Relaxed structures: amorphous SiO2/HfO2 with an oxide layer of 50% Ca and 50% Gd

Each slab has the added oxide between SiO2 below and HfO2 above. Learned potentials melted, quenched and relaxed it. DFT then relaxed only its middle, for up to 12 steps.

A slab (Ca4Gd4Hf24O106Si24), relaxed in r2SCAN:
162
Lattice="10.5 0 0 0 10.5 0 0 0 29" pbc="T T F"
O 6.747 2.186 5.344
O 5.884 4.93 5.258
O 7.482 9.965 5.41
O 4.007 6.961 5.543
O 6.456 7.503 5.556
O 4.28 2.982 5.707
O 2.395 1.121 5.826
O 2.08 8.963 5.751
Si 5.82 3.424 5.914
O 1.711 3.65 5.91
O 1.597 6.34 5.88
Si 5.43 6.338 5.986
Si 7.099 0.85 6.211
Si 2.645 7.499 6.232
Si 7.484 8.54 6.222
Si 2.865 2.581 6.347
O 9.919 5.189 6.33
O 8.898 7.745 6.269
Si 1.023 4.974 6.521
Si 1.762 10.338 6.581
O 0.201 0.15 6.91
O 5.765 0.5 7.11
O 8.332 1.097 7.231
Si 9.241 6.435 7.159
O 6.34 3.605 7.455
O 5.428 6.012 7.601
O 2.886 7.628 7.837
O 7.07 8.876 7.77
O 3.097 2.569 7.946
O 7.943 5.783 7.85
Si 9.657 0.679 8.041
O 2.472 10.2 8.025
O 1.308 4.886 8.123
Si 6.574 5.019 8.238
O 10.321 6.966 8.28
Si 6.027 9.979 8.361
O 10.076 2.051 8.835
Si 3.154 8.936 8.759
Si 2.417 3.803 8.918
O 4.735 9.194 8.889
O 9.491 10.106 9.212
O 3.634 4.565 9.634
O 6.487 0.211 9.74
O 6.25 4.956 9.796
Si 10.289 6.965 9.906
O 1.639 3.015 10.127
Si 0.145 2.399 10.233
O 2.87 8.691 10.361
Si 4.824 5.159 10.582
O 10.466 8.382 10.633
O 0.722 5.835 10.729
O 8.931 6.262 10.665
O 9.685 3.563 10.809
O 4.481 6.691 10.896
Si 9.739 9.935 10.881
O 0.12 0.977 10.982
O 8.14 9.507 11.248
Si 9.872 5.052 11.325
Si 6.602 10.105 11.279
Si 3.986 8.122 11.484
O 5.351 9.049 11.562
O 5.044 4.346 11.95
O 6.521 0.666 12.487
O 10.202 9.838 12.559
O 9.688 5.025 12.94
Gd 9.618 7.724 12.905
O 3.259 7.983 12.937
Ca 1.068 1.13 13.042
O 7.387 3.837 13.149
O 9.553 2.303 13.35
Si 5.878 4.433 13.373
Si 8.89 3.697 13.764
O 8.142 8.682 13.935
Gd 5.064 1.29 14.023
O 2.95 0.811 14.129
O 5.879 5.84 14.098
Gd 8.816 0.245 14.267
O 5.029 3.418 14.322
O 0.566 7.31 14.484
Hf 2.559 7.633 14.84
O 0.363 0.59 15.144
Ca 6.578 7.726 15.119
O 7.116 1.581 15.332
O 9.081 4.043 15.329
O 4.361 7.387 15.747
O 5.336 10.201 15.771
Hf 2.107 0.648 15.967
Ca 4.472 4.912 15.969
Gd 10.169 5.897 16.114
O 2.233 5.977 16.058
O 2.567 9.19 16.114
Si 6.674 0.408 16.342
O 8.154 6.651 16.325
O 3.139 2.414 16.413
O 7.911 9.854 16.416
Ca 7.984 3.051 17.28
Hf 4.293 8.731 17.34
O 6.214 4.57 17.637
O 0.509 7.353 17.71
O 6.223 8.05 17.704
O 6.662 0.951 17.875
O 1.375 1.159 17.866
O 1.009 4.31 17.892
Hf 2.151 6.17 18.124
Hf 7.36 6.243 18.114
Hf 2.514 2.88 18.203
O 3.599 4.729 18.341
O 8.945 5.003 18.32
O 4.147 10.447 18.325
Hf 7.663 9.346 18.45
O 3.383 7.571 18.565
O 9.506 9.936 18.841
O 9.413 2.421 19.021
O 8.52 7.648 19.118
O 4.021 2.514 19.444
Hf 0.208 0.9 19.46
Hf 5.331 0.964 19.512
Hf 10.287 4.163 19.507
Hf 5.294 4.265 19.488
Hf 10.471 8.077 19.477
O 6.486 2.698 19.937
O 6.424 5.88 19.928
O 0.979 6.13 19.915
O 1.277 2.7 19.99
O 1.181 9.618 19.999
O 6.579 9.872 19.984
O 5.236 0.897 21.608
O 10.485 0.899 21.606
O 5.232 4.386 21.61
O 10.481 4.387 21.616
O 5.234 7.887 21.603
O 10.483 7.886 21.605
O 2.509 0.89 21.797
O 7.759 0.893 21.804
O 2.506 4.386 21.81
O 7.757 4.39 21.813
O 2.505 7.883 21.794
O 7.756 7.891 21.801
Hf 1.389 2.637 22.096
Hf 6.641 2.641 22.098
Hf 1.389 6.134 22.095
Hf 6.641 6.139 22.092
Hf 1.394 9.637 22.083
Hf 6.644 9.641 22.091
Hf 3.975 0.886 23.187
Hf 9.229 0.891 23.19
Hf 3.977 4.385 23.192
Hf 9.225 4.389 23.199
Hf 3.974 7.884 23.182
Hf 9.225 7.89 23.188
O 0.017 9.641 23.55
O 0.017 2.636 23.569
O 2.826 2.632 23.622
O 5.265 2.639 23.567
O 8.078 2.639 23.626
O 0.016 6.141 23.567
O 2.827 6.14 23.618
O 5.265 6.138 23.559
O 8.076 6.145 23.62
O 2.826 9.635 23.608
O 5.265 9.638 23.555
O 8.078 9.64 23.619

A slab (Ca4Gd4Hf24O106Si24), relaxed in r2SCAN:
162
Lattice="10.5 0 0 0 10.5 0 0 0 29" pbc="T T F"
O 0.84 8.941 5.261
O 9.098 7.178 5.503
O 3.725 9.862 5.524
O 5.346 7.885 5.58
O 6.382 10.398 5.715
O 1.665 0.791 5.828
O 8.989 4.465 5.765
O 8.192 1.866 5.92
O 2.261 3.598 5.992
O 4.191 5.452 5.956
O 6.791 5.821 5.981
Si 9.937 8.491 6.04
Si 2.143 9.735 5.965
Si 5.168 9.394 6.148
O 8.937 9.77 6.129
Si 8.383 5.905 6.25
Si 7.77 0.373 6.428
Si 5.375 6.476 6.378
Si 1.586 2.216 6.59
Si 9.028 3.075 6.617
O 0.037 2.566 6.796
Si 2.922 4.879 6.784
O 1.899 6.135 7.023
O 2.336 8.826 7.326
O 10.449 7.977 7.494
Si 1.474 7.513 7.803
O 5.347 9.317 7.776
O 8.534 5.994 7.875
O 7.542 0.557 8.024
O 2.355 1.893 7.976
O 5.153 6.781 7.975
O 8.458 3.424 8.115
O 3.437 4.273 8.215
Si 5.214 8.133 8.891
O 10.115 0.904 8.996
Si 2.932 2.97 9.03
Si 8.52 4.809 8.985
Si 8.539 0.597 9.341
O 1.657 7.505 9.412
O 4.244 2.437 9.723
O 10.017 4.713 9.729
O 6.56 8.063 9.701
O 1.962 10.201 9.849
O 4.002 8.48 9.889
Si 0.963 1.009 9.954
O 1.615 2.522 10.068
O 8.51 9.671 10.12
O 7.581 5.27 10.275
Si 2.429 8.676 10.26
O 7.867 1.604 10.453
Si 7.285 8.919 10.854
Si 10.21 4.532 11.34
O 0.298 0.738 11.401
Ca 5.028 1.391 11.365
Si 7.892 6.048 11.735
O 9.266 3.3 11.804
O 7.821 7.689 11.773
O 2.251 8.397 11.834
O 6.308 9.784 11.791
O 1.202 4.373 11.934
Si 8.104 2.194 11.962
O 9.471 5.787 12.075
O 3.547 2.858 12.417
O 6.68 2.528 12.615
Si 0.023 0.983 12.918
Si 2.124 3.417 12.91
O 6.877 5.659 12.925
O 4.035 6.674 12.964
O 8.89 1.213 13.078
Si 2.868 7.761 13.222
O 0.996 2.258 13.456
Gd 4.954 4.547 13.483
Gd 6.088 8.211 13.657
O 3.748 9.024 13.898
O 0.48 10.396 13.965
O 2.614 4.292 14.18
O 1.684 7.393 14.268
O 8.012 8.123 14.643
Ca 6.877 1.694 14.995
O 5.978 3.738 15.192
Gd 9.979 8.652 15.203
Si 3.886 9.935 15.249
O 5.442 10.424 15.177
O 2.819 0.633 15.27
O 5.487 6.936 15.345
Ca 7.608 5.893 15.461
Hf 1.066 1.444 15.567
Gd 1.689 5.596 15.645
O 0.535 3.406 15.952
O 10.123 6.604 16.091
O 10.007 0.353 16.171
O 3.833 9.102 16.683
O 3.583 5.556 17.062
Hf 4.987 7.101 17.219
Ca 5.119 3.643 17.345
O 6.626 1.431 17.385
O 6.424 5.679 17.506
O 1.276 1.58 17.63
O 3.989 1.702 17.602
O 9.059 8.727 17.605
O 1.011 8.74 17.702
O 6.195 8.743 17.702
Hf 5.12 0.054 17.802
O 1.128 5.349 17.831
Hf 0.034 3.521 17.911
O 9.08 4.901 18.092
Hf 10.239 6.995 18.087
Hf 10.202 10.487 18.156
O 9.265 2.028 18.273
O 3.623 7.252 18.945
Hf 2.668 1.826 19.129
Hf 2.651 5.423 19.125
Hf 7.536 1.654 19.16
O 3.59 3.686 19.201
Hf 7.465 5.422 19.201
Hf 7.587 8.699 19.152
Hf 2.365 8.807 19.21
O 3.606 10.38 19.22
O 8.775 7.032 19.441
O 6.665 3.518 19.507
O 8.701 10.419 19.463
O 6.219 0.066 19.599
O 1.079 3.407 19.62
O 1.072 0.013 19.681
O 6.296 7.044 19.71
O 1.12 7.052 19.685
O 2.251 1.773 21.293
O 7.5 1.784 21.284
O 2.253 5.279 21.291
O 7.503 5.27 21.284
O 2.249 8.775 21.292
O 7.497 8.772 21.284
O 4.973 1.778 21.479
O 10.226 1.778 21.479
O 4.976 5.276 21.477
O 10.229 5.278 21.483
O 4.972 8.778 21.48
O 10.223 8.777 21.478
Hf 0.843 0.027 21.774
Hf 6.089 0.027 21.767
Hf 0.845 3.527 21.775
Hf 6.096 3.527 21.77
Hf 0.845 7.028 21.776
Hf 6.092 7.027 21.766
Hf 3.511 1.775 22.875
Hf 8.758 1.776 22.868
Hf 3.513 5.275 22.873
Hf 8.758 5.274 22.87
Hf 3.508 8.775 22.875
Hf 8.756 8.775 22.867
O 2.217 0.025 23.246
O 7.466 0.028 23.232
O 2.222 3.528 23.245
O 7.469 3.529 23.245
O 2.219 7.028 23.248
O 7.467 7.024 23.236
O 4.659 0.027 23.299
O 9.906 0.026 23.296
O 4.664 3.526 23.297
O 9.91 3.525 23.298
O 4.662 7.025 23.296
O 9.908 7.028 23.3

A slab (Ca4Gd4Hf24O106Si24), relaxed in r2SCAN:
162
Lattice="10.5 0 0 0 10.5 0 0 0 29" pbc="T T F"
O 9.739 0.756 5.196
O 1.187 9.284 5.325
O 9.006 8.667 5.524
O 8.738 3.546 5.622
O 8.251 6.157 5.607
Si 10.173 9.781 5.782
O 3.973 8.956 5.925
O 6.047 0.08 6.041
O 2.245 6.961 5.982
Si 9.345 2.083 6.106
O 5.645 2.652 6.132
O 3.972 4.904 6.132
O 6.487 8.022 6.194
Si 2.411 8.58 6.197
Si 8.047 7.609 6.321
Si 8.325 4.835 6.544
O 3.032 2.526 6.65
Si 5.438 9.182 6.6
Si 6.451 1.424 6.844
O 0.265 2.458 6.772
Si 4.377 3.445 6.764
Si 2.793 5.747 6.911
O 8.058 1.578 6.967
Si 1.647 2.975 7.405
O 1.712 4.614 7.383
O 6.914 4.845 7.391
O 10.213 9.863 7.403
O 9.506 5.06 7.657
O 2.159 9.079 7.733
O 8.411 7.379 7.93
O 3.34 6.514 8.223
O 5.422 9.258 8.243
O 4.755 3.789 8.324
O 0.404 7.352 8.326
Si 0.667 8.96 8.347
O 5.941 1.275 8.377
Si 9.608 6.411 8.555
O 1.731 2.239 8.834
Si 6.05 4.673 8.772
O 5.728 6.166 9.225
Si 5.457 0.004 9.271
Si 4.238 6.681 9.573
O 4.013 0.5 9.903
O 6.841 3.913 9.938
O 0.657 9.446 9.885
O 9.506 6.013 10.118
O 4.238 8.12 10.165
Si 1.278 2.526 10.394
O 6.492 10.26 10.502
O 0.341 3.799 10.726
O 3.702 5.594 10.703
O 0.529 1.22 11.031
O 2.72 2.614 11.118
Si 3.904 1.525 11.217
O 7.862 1.966 11.237
Ca 2.838 9.226 11.157
Si 0.034 10.206 11.189
Si 6.706 3.13 11.344
Si 10.357 5.275 11.31
O 5.309 2.253 11.405
O 8.959 10.069 11.359
Si 7.565 0.406 11.531
O 1.246 6.117 11.464
Si 2.765 5.877 11.976
O 3.607 0.472 12.399
O 0.798 9.38 12.377
O 6.697 4.012 12.644
O 3.14 7.372 12.624
O 9.586 5.308 12.728
O 7.129 0.27 13.089
O 2.945 4.835 13.17
Gd 5.116 0.438 14.026
Si 0.821 8.871 13.973
Gd 5.17 4.637 14.086
O 0.236 7.383 14.147
Si 3.614 7.845 14.133
O 4.955 8.702 14.128
Hf 8.809 6.337 14.394
O 2.373 8.863 14.543
O 4.553 2.485 14.558
O 6.869 6.01 14.561
O 0.134 10.06 14.778
Ca 1.546 5.503 14.886
O 8.201 8.158 15.04
Gd 8.434 10.287 14.977
O 3.833 6.571 15.076
Gd 6.161 7.607 15.921
O 6.273 10.29 15.896
O 9.437 5.459 16.019
O 2.196 3.889 16.293
Hf 3.86 2.82 16.392
O 5.151 4.348 16.367
O 9.231 0.637 16.787
Ca 1.261 10.498 16.858
O 3.807 0.84 17.014
O 4.397 8.48 17.626
O 6.794 6.375 17.714
Hf 5.418 10.194 17.685
O 0.057 3.601 17.973
O 7.365 3.808 18.004
Hf 9.044 4.957 17.979
O 7.241 9.03 17.96
O 10.498 8.963 17.988
O 3.801 3.398 18.32
Hf 1.998 4.551 18.258
Hf 5.402 4.9 18.386
O 3.489 5.937 18.441
O 0.726 6.106 18.38
Hf 8.898 10.095 18.38
O 1.354 1.07 18.845
O 5.985 1.147 18.895
O 8.875 6.464 19.303
O 8.894 1.202 19.543
Hf 7.133 7.55 19.465
Hf 0.165 7.663 19.481
Hf 3.895 7.665 19.453
Ca 3.506 1.614 19.601
Hf 0.112 2.374 19.578
Hf 7.259 2.54 19.574
O 5.508 6.409 19.843
O 2.036 8.444 19.924
O 1.778 3.62 20.022
O 5.683 3.719 20.037
O 8.968 3.74 20.032
O 5.438 8.99 19.954
O 8.926 8.843 20.058
O 3.733 7.683 21.648
O 0.199 2.43 21.653
O 3.724 2.431 21.655
O 7.212 2.429 21.658
O 0.214 7.681 21.651
O 7.223 7.68 21.653
O 0.214 10.209 21.844
O 3.719 10.21 21.842
O 0.216 4.956 21.851
O 3.721 4.958 21.852
O 7.217 4.959 21.857
O 7.217 10.21 21.851
Hf 5.469 3.845 22.144
Hf 8.963 3.844 22.141
Hf 1.966 3.85 22.135
Hf 1.968 9.1 22.128
Hf 5.47 9.095 22.132
Hf 8.965 9.095 22.134
Hf 0.211 1.182 23.236
Hf 3.716 1.181 23.236
Hf 7.213 1.182 23.244
Hf 0.22 6.434 23.237
Hf 3.724 6.436 23.236
Hf 7.222 6.436 23.243
O 1.958 2.48 23.603
O 5.463 2.478 23.621
O 8.957 2.479 23.619
O 1.974 7.734 23.6
O 5.474 7.732 23.611
O 8.97 7.731 23.614
O 1.964 0.041 23.654
O 5.461 0.035 23.659
O 8.966 0.036 23.661
O 1.97 5.294 23.66
O 5.469 5.29 23.668
O 8.973 5.288 23.665

A slab (Ca4Gd4Hf24O106Si24), relaxed in r2SCAN:
162
Lattice="10.5 0 0 0 10.5 0 0 0 29" pbc="T T F"
O 8.508 2.124 5.326
O 8 7.351 5.337
O 0.157 7.94 5.293
O 2.84 7.321 5.376
O 0.565 1.267 5.48
O 5.411 6.386 5.541
O 2.162 9.77 5.49
O 5.884 2.443 5.565
O 3.276 1.653 5.697
O 7.429 4.682 5.694
O 9.048 9.944 5.692
Si 1.643 8.293 5.873
Si 9.2 8.319 5.943
Si 9.534 1 5.959
Si 7.337 3.072 5.999
Si 6.974 6.236 6.012
Si 1.981 0.748 6.106
Si 3.934 6.487 6.235
Si 4.66 1.943 6.515
O 3.195 5.057 6.46
O 4.979 0.571 7.331
O 9.196 7.953 7.546
O 1.437 8.235 7.47
O 9.583 1.3 7.562
O 7.467 2.858 7.607
O 4.41 3.12 7.604
O 7.012 6.582 7.614
Si 3.121 4.091 7.748
O 4.149 7.168 7.677
O 1.915 0.639 7.751
O 1.792 3.168 7.88
O 7.395 0.229 8.177
Si 8.22 1.629 8.366
Si 5.835 0.018 8.584
Si 8.152 7.243 8.574
Si 1.863 1.843 8.843
O 5.509 8.982 9.014
O 3.178 4.988 9.064
Si 4.435 7.741 9.139
Si 1.493 8.346 9.058
O 8.437 5.968 9.505
O 0.495 9.556 9.531
O 3.003 8.358 9.636
O 3.208 1.938 9.709
O 8.411 8.466 9.774
O 5.621 1.052 9.856
O 0.66 1.775 9.909
O 8.514 2.134 9.868
O 0.539 7.234 9.913
O 4.945 6.526 10.109
Si 9.979 8.509 10.322
Si 4.081 5.118 10.4
O 5.076 3.766 10.467
Si 4.561 2.118 10.603
Si 9.9 2.2 10.84
Gd 7.934 4.566 11.103
O 9.98 3.765 11.213
O 3.095 5.25 11.628
O 9.946 8.824 11.864
O 9.594 1.137 12.014
O 4.305 1.778 12.105
Gd 0.758 5.884 12.116
Gd 7.922 9.768 12.169
O 8.938 6.023 12.511
O 7.006 7.928 12.656
O 7.504 3.036 12.845
O 1.768 7.574 13.017
Ca 0.826 10.39 13.139
O 6.606 5.412 13.332
Si 7.697 6.694 13.38
O 7.03 0.577 13.543
O 1.27 4.423 13.625
Ca 3.672 4.702 13.726
Ca 4.732 0.704 13.988
Si 6.883 3.937 14.056
Hf 8.591 1.589 14.267
O 0.225 1.98 14.311
O 9.361 9.977 14.316
O 2.599 9.773 14.6
Si 1.285 3.169 14.677
O 5.453 3.529 14.693
O 2.845 2.729 14.821
O 8.133 6.984 14.909
Hf 2.036 7.892 14.885
O 8.15 3.813 15.07
O 3.602 6.642 15.094
O 0.17 7.082 15.116
Hf 9.369 8.557 15.776
Gd 9.548 5.304 15.963
O 4.685 1.036 16.145
O 7.979 1.224 16.077
O 0.807 3.874 16.073
Hf 4.404 2.908 16.463
O 7.281 9.088 16.514
O 0.84 8.958 16.632
Si 3.963 6.325 16.685
Ca 2.869 0.007 16.862
O 3.343 4.822 16.889
O 5.551 6.535 16.91
Si 7.693 0.078 17.171
O 9.068 7.145 17.365
O 3.121 7.466 17.524
O 9.185 10.033 17.628
O 5.791 3.535 17.659
O 2.782 2.419 17.753
Hf 7.126 7.358 17.799
O 9.842 4.269 17.978
Hf 1.431 3.983 18.052
O 6.788 0.493 18.41
Hf 0.299 9.306 18.509
O 1.396 0.306 18.758
O 4.046 0.285 18.965
O 1.438 5.661 18.976
O 7.388 5.731 19.056
Hf 5.752 4.291 19.426
O 7.069 8.456 19.386
O 4.362 5.674 19.459
Hf 2.865 6.944 19.509
Hf 2.733 1.604 19.621
Hf 9.003 4.766 19.612
Hf 5.66 9.895 19.618
O 1.12 2.963 19.825
O 1.037 8.139 19.927
O 4.338 2.898 20.042
O 7.772 3.351 19.987
O 4.327 8.37 20.022
O 2.584 4.467 21.604
O 6.081 4.473 21.602
O 9.583 4.468 21.599
O 2.585 9.715 21.603
O 6.082 9.722 21.6
O 9.579 9.718 21.6
O 2.582 1.938 21.796
O 6.082 1.946 21.794
O 9.583 1.941 21.796
O 2.582 7.188 21.797
O 6.082 7.196 21.8
O 9.582 7.19 21.791
Hf 0.833 3.055 22.085
Hf 4.331 3.058 22.085
Hf 7.833 3.059 22.083
Hf 0.833 8.304 22.082
Hf 4.331 8.307 22.087
Hf 7.833 8.309 22.083
Hf 2.582 0.469 23.187
Hf 6.082 0.472 23.184
Hf 9.581 0.47 23.185
Hf 2.582 5.718 23.189
Hf 6.081 5.722 23.188
Hf 9.582 5.721 23.183
O 0.832 1.616 23.615
O 4.331 1.618 23.611
O 7.831 1.619 23.609
O 0.832 4.425 23.557
O 4.333 4.426 23.56
O 7.832 4.427 23.556
O 0.829 6.867 23.611
O 4.33 6.868 23.615
O 7.835 6.869 23.61
O 0.831 9.674 23.554
O 4.333 9.676 23.56
O 7.832 9.677 23.558

A slab (Ca4Gd4Hf24O106Si24), relaxed in r2SCAN:
162
Lattice="10.5 0 0 0 10.5 0 0 0 29" pbc="T T F"
O 2.934 7.616 5.068
O 2.021 5.082 5.221
O 2.283 10.496 5.436
O 10.009 3.853 5.587
O 4.697 5.555 5.626
O 1.854 2.555 5.841
O 7.084 4.106 5.842
Si 3.159 6.142 5.751
Si 2.674 8.983 5.949
Si 1.091 3.98 6.019
O 6.705 0.15 6.2
Si 2.622 1.268 6.42
O 4.266 1.364 6.407
Si 8.585 3.684 6.433
O 9.384 10.019 6.396
Si 6.032 5.204 6.516
O 4.204 9.258 6.527
Si 5.177 0.056 6.806
O 8.49 2.088 6.777
O 6.965 6.523 6.769
O 1.292 8.655 6.781
Si 8.154 0.487 6.927
O 9.471 7.399 6.999
Si 10.236 8.835 7.192
O 2.877 6.383 7.339
O 1.141 4.42 7.586
O 8.774 4.814 7.613
Si 8.352 6.4 7.632
O 2.164 1.002 7.979
O 5.543 4.683 7.989
Si 2.068 5.465 8.402
O 5.476 10.496 8.369
O 8.065 0.122 8.505
O 10.206 9.215 8.773
O 7.84 7.007 9.082
O 3.289 4.725 9.24
Si 4.905 4.827 9.447
Si 2.377 0.578 9.641
O 1.185 6.145 9.567
Si 9.238 10.359 9.591
O 9.938 1.33 9.718
Si 5.428 10.44 9.937
O 5.393 6.275 9.998
O 3.938 0.551 10.238
Si 6.661 7.294 10.234
O 1.732 9.75 10.162
O 0.03 3.9 10.314
O 5.944 8.907 10.318
O 5.42 3.563 10.36
O 1.803 1.881 10.555
O 6.397 1.012 10.718
Si 0.226 2.326 10.706
Ca 0.277 8.239 10.802
Si 0.893 5.158 10.91
O 8.914 9.677 10.991
Si 6.372 2.58 11.296
O 7.908 3.105 11.448
O 7.331 7.168 11.648
O 2.097 4.488 11.758
O 0.312 6.289 11.901
O 10.193 2.209 12.269
Ca 3.43 2.68 12.413
O 5.686 2.542 12.724
Gd 6.951 9.082 12.652
Si 8.883 3.078 12.782
O 5.08 8.206 13.432
O 9.351 4.488 13.457
Gd 1.558 5.587 13.675
O 7.966 2.588 14.049
O 4.209 1.474 14.262
O 3.235 4.029 14.294
O 8.172 8.486 14.323
O 6.453 0.042 14.361
O 3.126 9.678 14.547
O 2.815 7.143 14.582
Si 4.019 8.269 14.612
Hf 6.161 1.879 14.788
O 5.966 4.453 14.792
Hf 7.96 4.648 14.995
O 0.233 7.899 15.067
Si 3.543 0.531 15.364
Si 4.43 4.221 15.397
Si 9.14 7.814 15.387
O 10.109 1.678 15.729
O 0.907 5.298 15.724
O 8.581 6.353 15.782
O 2.185 1.176 15.896
Gd 0.594 10.164 15.889
O 4.723 8.286 16.109
Ca 1.396 3.209 16.226
O 4.8 2.892 16.337
Gd 6.677 9.536 16.33
O 3.868 5.364 16.379
Hf 1.719 6.962 16.456
O 7.301 1.187 16.625
O 8.285 3.765 16.649
O 8.999 8.936 16.633
O 4.542 0.318 16.69
O 2.083 8.924 16.849
Hf 9.085 1.964 17.263
O 0.307 7.072 17.967
Hf 3.834 8.942 18.03
O 10.238 0.227 18.122
O 10.497 3.271 18.101
O 2.737 3.475 18.068
O 2.916 6.926 18.099
Ca 9.235 5.301 18.181
Hf 4.11 1.89 18.321
O 5.692 6.439 18.291
Hf 4.246 5.179 18.351
O 2.866 0.138 18.572
O 8.228 7.261 18.605
Hf 9.518 8.742 18.635
O 5.854 9.16 18.595
O 5.322 3.622 19.083
Hf 1.332 3.579 19.661
Hf 1.624 6.962 19.716
Hf 6.591 7.506 19.661
O 0.738 8.811 19.742
Hf 1.244 0.297 19.838
O 5.157 1.157 19.833
O 2.973 5.276 19.944
O 2.697 2.001 20.007
O 3.58 8.385 20.013
O 8.171 9.483 19.985
O 0.359 5.363 20.082
O 8.201 4.675 20.166
O 0.143 1.932 20.33
Hf 6.504 3.944 20.799
Hf 6.516 0.082 20.857
O 5.579 5.887 20.922
O 7.411 2.077 21.038
O 7.988 7.114 21.304
O 5.969 8.575 21.516
O 2.441 10.384 21.515
O 2.077 3.74 21.64
O 10.452 10.359 21.638
O 2.295 6.999 21.654
Hf 3.653 1.748 21.776
Hf 9.259 1.605 21.929
O 4.701 3.566 21.929
Hf 9.292 5.427 21.894
O 10.338 7.218 21.892
Hf 3.595 5.36 21.954
Hf 3.884 8.784 21.963
O 9.947 3.523 22.133
O 4.88 0.208 22.201
O 7.951 0.021 22.297
Hf 8.954 8.727 22.299
O 7.383 4.94 22.674
Hf 6.509 6.804 22.753
O 4.514 6.951 23.015
Hf 1.26 10.457 23.227
Hf 1.084 3.572 23.334
O 2.472 1.789 23.439
Hf 1.198 7.11 23.353
O 10.468 1.607 23.621
O 2.553 8.835 23.593
O 2.465 5.215 23.662
O 10.488 5.398 23.674
O 7.785 7.931 23.704
O 0.026 8.868 23.778

A slab (Ca4Gd4Hf24O106Si24), relaxed in r2SCAN:
162
Lattice="10.5 0 0 0 10.5 0 0 0 29" pbc="T T F"
O 0.076 7.246 5.178
O 2.615 6.814 5.354
O 7.717 6.801 5.707
O 5.443 2.107 5.845
O 3.907 4.44 5.758
O 1.752 9.341 5.82
O 6.523 4.466 5.895
Si 1.427 7.761 5.929
O 3.986 0.092 6.004
O 5.176 6.732 5.996
Si 9.23 7.217 6.107
Si 3.738 6.014 6.186
O 6.92 10.473 6.19
Si 5.208 3.607 6.321
O 9.103 8.836 6.293
Si 5.449 0.635 6.524
Si 6.545 5.991 6.463
Si 2.524 10.424 6.751
O 1.488 1.186 6.977
Si 8.323 10.082 6.96
O 9.348 0.839 7.162
O 10.342 3.313 7.191
O 9.539 5.99 7.151
O 1.266 7.563 7.546
Si 0.108 1.765 7.672
O 3.376 6.123 7.771
O 5.057 3.62 7.938
Si 10.142 4.735 7.972
O 5.37 0.556 8.143
O 6.45 5.825 8.114
O 2.964 9.984 8.27
O 7.96 9.428 8.387
Si 2.001 6.512 8.542
O 1.083 5.178 8.582
Si 5.653 4.68 9.001
Si 4.172 0.146 9.149
O 0.199 1.87 9.305
O 9.207 4.718 9.294
O 2.543 7.19 9.895
Si 8.338 9.571 9.934
O 3.886 1.435 10.042
O 6.698 3.914 9.986
O 4.5 5.192 10.014
O 9.912 9.149 10.086
O 4.179 9.401 10.216
O 7.975 0.606 10.364
Si 9.726 5.143 10.784
Si 0.374 2.362 10.857
O 10.364 6.637 10.932
Si 3.135 8.324 10.958
O 0.272 3.956 11.133
O 7.607 8.646 11.079
Si 0.104 8.238 11.261
O 1.783 1.93 11.43
Si 3.367 1.789 11.527
O 1.603 8.807 11.464
Si 7.101 4.055 11.55
Si 4.322 4.765 11.557
O 8.416 4.988 11.737
Si 8.244 1.227 11.849
O 9.825 1.591 11.838
O 4.152 3.147 11.841
O 7.35 2.544 12.125
O 3.988 7.979 12.242
O 5.861 4.82 12.298
O 3.25 5.401 12.486
O 9.744 8.559 12.642
Si 8.113 8.849 12.644
O 3.607 0.787 12.762
O 8.024 0.001 12.918
O 7.253 8.018 13.685
Gd 5.096 8.518 13.99
Gd 4.174 4.487 14.324
Ca 10.447 0.151 14.364
Si 3.55 0.851 14.423
O 4.926 0.096 14.838
O 4.875 6.504 14.802
O 9.42 2.026 14.932
O 2.245 0.108 15.01
O 3.637 2.378 14.99
O 9.006 5.031 15.525
Gd 7.092 6.055 15.641
O 2.669 5.25 15.739
O 5.916 4.17 15.868
O 2.383 8.161 15.944
O 9.65 9.226 15.855
Ca 0.483 6.226 16.022
Ca 5.961 1.655 16.232
Hf 9.265 3.199 16.415
Hf 3.753 6.881 16.488
O 5.546 8.117 16.5
Gd 2.575 3.27 16.999
Hf 2.392 9.872 17.116
O 0.428 3.972 17.221
O 1.771 1.27 17.345
O 7.574 2.909 17.563
Hf 9.222 9.851 17.595
O 7.223 10.469 17.561
O 4.233 0.117 17.727
O 9.608 1.373 17.739
O 7.312 5.722 17.781
O 4.54 2.693 17.852
O 4.349 5.47 17.887
O 0.857 6.341 18.141
Hf 5.992 4.132 18.205
Hf 5.704 9.303 18.16
O 3.546 8.083 18.332
O 0.747 9.672 18.253
O 8.768 8.197 18.705
Hf 0.768 1.365 19.22
O 1.943 3.067 19.216
Hf 0.646 4.698 19.216
Hf 8.158 1.897 19.41
Hf 4.353 1.444 19.488
Hf 4.213 6.609 19.546
Hf 7.731 6.712 19.457
O 5.983 7.832 19.451
O 9.751 3.02 19.649
Ca 0.481 7.917 19.635
O 6.218 2.698 19.669
O 5.739 0.1 19.898
O 2.546 0.457 19.943
O 9.429 0.316 19.953
O 5.937 5.383 19.95
O 2.484 5.604 20.014
O 9.449 5.674 19.973
O 0.729 1.526 21.6
O 4.22 1.526 21.599
O 7.726 1.522 21.597
O 0.732 6.774 21.581
O 4.215 6.774 21.582
O 7.725 6.768 21.579
O 0.727 4.244 21.793
O 4.227 4.245 21.793
O 7.727 4.239 21.783
O 0.73 9.498 21.783
O 4.226 9.499 21.783
O 7.727 9.494 21.776
Hf 2.477 0.117 22.08
Hf 5.978 0.112 22.075
Hf 9.479 0.111 22.076
Hf 2.477 5.362 22.071
Hf 5.978 5.356 22.067
Hf 9.477 5.355 22.067
Hf 0.727 2.774 23.187
Hf 4.227 2.775 23.186
Hf 7.727 2.772 23.183
Hf 0.729 8.021 23.167
Hf 4.225 8.023 23.168
Hf 7.728 8.02 23.162
O 2.476 6.729 23.546
O 5.975 6.727 23.533
O 9.478 6.724 23.535
O 2.476 1.479 23.562
O 5.977 1.476 23.553
O 9.477 1.474 23.555
O 2.477 3.924 23.606
O 5.98 3.921 23.605
O 9.474 3.92 23.604
O 2.477 9.171 23.599
O 5.979 9.167 23.594
O 9.476 9.165 23.592
